Relaxed structures: Fm-3m Fe3Si(111) on Fm-3m CaF2(111)

1 cell of Fe3Si(111) on 1 of CaF2(111), with [1-10] along [10-1]; the film is strained by −3.2% and −3.2% in the plane and +3.6% along its normal. The learned potential PET-MAD placed the film on the substrate, for up to three pairs of terminations. DFT then relaxed up to 6 Å on each side of the interface, with the rest of the substrate held and the rest of the film rigid, and the same atoms of each slab alone.

The interface (6 Ca, 12 F, 12 Fe and 4 Si atoms), relaxed in r2SCAN+rVV10:
34
Lattice="3.8374 0 0 -1.9187 3.3233 0 0 0 44.8" pbc="T T F"
F 0.004 0.002 6.537
Ca 1.921 1.106 7.346
F 0.004 2.216 8.136
F 1.919 1.107 9.678
Ca -0.004 2.215 10.462
F 1.919 3.322 11.251
F 0 2.216 12.822
Ca 0 0 13.605
F 1.919 1.108 14.388
F 0 0 15.955
Ca 1.919 1.108 16.738
F 0 2.216 17.522
F 1.919 1.109 19.089
Ca 0 2.217 19.865
F 0.001 0.003 20.655
F 0.001 2.219 22.207
Ca 0.001 0.003 22.99
F 1.92 1.111 23.67
Fe 1.935 1.115 25.696
Fe 0.009 0.001 26.654
Fe 0.006 2.216 27.31
Si 1.933 1.112 28.241
Fe 0.017 0.008 29.066
Fe 0.014 2.222 29.873
Fe 1.932 1.113 30.722
Si 0.013 0.005 31.509
Fe 0.013 2.22 32.347
Fe 1.932 1.112 33.185
Fe 0.013 0.005 34.024
Si 0.013 2.22 34.862
Fe 1.932 1.112 35.7
Fe 0.013 0.005 36.539
Fe 0.013 2.22 37.377
Si 1.932 1.112 38.215

The strained slab of Fm-3m Fe3Si(111) alone (12 Fe and 4 Si atoms), relaxed in r2SCAN+rVV10:
16
Lattice="3.8374 0 0 -1.9187 3.3233 0 0 0 25.6" pbc="T T F"
Fe 1.934 1.113 6.546
Fe 0.005 0.009 7.492
Fe 0.006 2.224 8.133
Si 1.934 1.113 9.142
Fe 0.018 0.005 9.91
Fe 0.013 2.222 10.733
Fe 1.931 1.114 11.596
Si 0.013 0.006 12.381
Fe 0.013 2.222 13.219
Fe 1.932 1.114 14.057
Fe 0.013 0.006 14.896
Si 0.013 2.222 15.734
Fe 1.932 1.114 16.573
Fe 0.013 0.006 17.411
Fe 0.013 2.222 18.249
Si 1.932 1.114 19.088

The interface (6 Ca, 12 F, 12 Fe and 4 Si atoms), relaxed in r2SCAN+rVV10:
34
Lattice="3.8374 0 0 -1.9187 3.3233 0 0 0 44.8" pbc="T T F"
F 0.004 0.002 6.537
Ca 1.921 1.106 7.346
F 0.004 2.216 8.136
F 1.919 1.107 9.678
Ca -0.004 2.215 10.462
F 1.919 3.322 11.251
F 0 2.216 12.822
Ca 0 0 13.605
F 1.919 1.108 14.389
F 0 0 15.955
Ca 1.919 1.108 16.739
F 0 2.216 17.522
F 1.915 1.109 19.09
Ca -0.004 2.217 19.879
F 3.833 0.003 20.663
F -0.004 2.217 22.221
Ca 3.833 0.002 23.017
F 1.914 1.11 23.702
Fe 1.909 1.119 25.73
Fe 3.828 0.011 26.576
Si -0.01 2.228 27.398
Fe 1.909 1.121 28.138
Fe 3.827 0.013 29.024
Fe -0.009 2.228 29.859
Si 1.911 1.119 30.636
Fe 3.831 0.01 31.473
Fe -0.007 2.226 32.311
Fe 1.912 1.118 33.149
Si 3.831 0.01 33.988
Fe -0.007 2.226 34.826
Fe 1.912 1.118 35.664
Fe 3.831 0.01 36.503
Si -0.007 2.226 37.341
Fe 1.912 1.118 38.179

The strained slab of Fm-3m Fe3Si(111) alone (12 Fe and 4 Si atoms), relaxed in r2SCAN+rVV10:
16
Lattice="3.8374 0 0 -1.9187 3.3233 0 0 0 25.6" pbc="T T F"
Fe 1.907 1.122 6.661
Fe 3.826 0.014 7.497
Si -0.012 2.23 8.269
Fe 1.906 1.122 9.048
Fe 3.824 0.015 9.932
Fe -0.012 2.229 10.754
Si 1.908 1.121 11.551
Fe 3.827 0.012 12.381
Fe -0.01 2.228 13.219
Fe 1.909 1.12 14.057
Si 3.827 0.012 14.896
Fe -0.01 2.228 15.734
Fe 1.909 1.12 16.573
Fe 3.827 0.012 17.411
Si -0.01 2.228 18.249
Fe 1.909 1.12 19.088

The interface (6 Ca, 12 F, 12 Fe and 4 Si atoms), relaxed in r2SCAN+rVV10:
34
Lattice="3.8374 0 0 -1.9187 3.3233 0 0 0 44.8" pbc="T T F"
F 0.004 0.002 6.504
Ca 1.921 1.106 7.313
F 0.004 2.216 8.103
F 1.919 1.107 9.646
Ca -0.004 2.215 10.43
F 1.919 3.322 11.218
F 0 2.216 12.789
Ca 0 0 13.573
F 1.919 1.108 14.356
F 0 0 15.923
Ca 1.919 1.108 16.706
F 0 2.216 17.489
F 1.923 1.111 19.058
Ca 0.006 2.219 19.838
F 0.008 0.005 20.627
F 0.012 2.223 22.178
Ca 0.013 0.008 22.966
F 1.933 1.116 23.654
Si 1.956 1.124 25.873
Fe 0.036 0.017 26.548
Fe 0.038 2.232 27.235
Fe 1.959 1.125 28.264
Si 0.044 0.015 28.987
Fe 0.047 2.229 29.778
Fe 1.967 1.121 30.667
Fe 0.05 0.012 31.457
Si 0.05 2.228 32.295
Fe 1.969 1.12 33.134
Fe 0.05 0.012 33.972
Fe 0.05 2.228 34.811
Si 1.969 1.12 35.649
Fe 0.05 0.012 36.487
Fe 0.05 2.228 37.326
Fe 1.969 1.12 38.164

The strained slab of Fm-3m Fe3Si(111) alone (12 Fe and 4 Si atoms), relaxed in r2SCAN+rVV10:
16
Lattice="3.8374 0 0 -1.9187 3.3233 0 0 0 25.6" pbc="T T F"
Si 1.98 1.141 6.742
Fe 0.064 0.032 7.319
Fe 0.065 2.247 8.179
Fe 1.983 1.14 9.113
Si 0.064 0.032 9.889
Fe 0.063 2.248 10.719
Fe 1.983 1.139 11.567
Fe 0.065 0.031 12.381
Si 0.065 2.247 13.219
Fe 1.984 1.139 14.057
Fe 0.065 0.031 14.896
Fe 0.065 2.247 15.734
Si 1.984 1.139 16.573
Fe 0.065 0.031 17.411
Fe 0.065 2.247 18.249
Fe 1.984 1.139 19.088
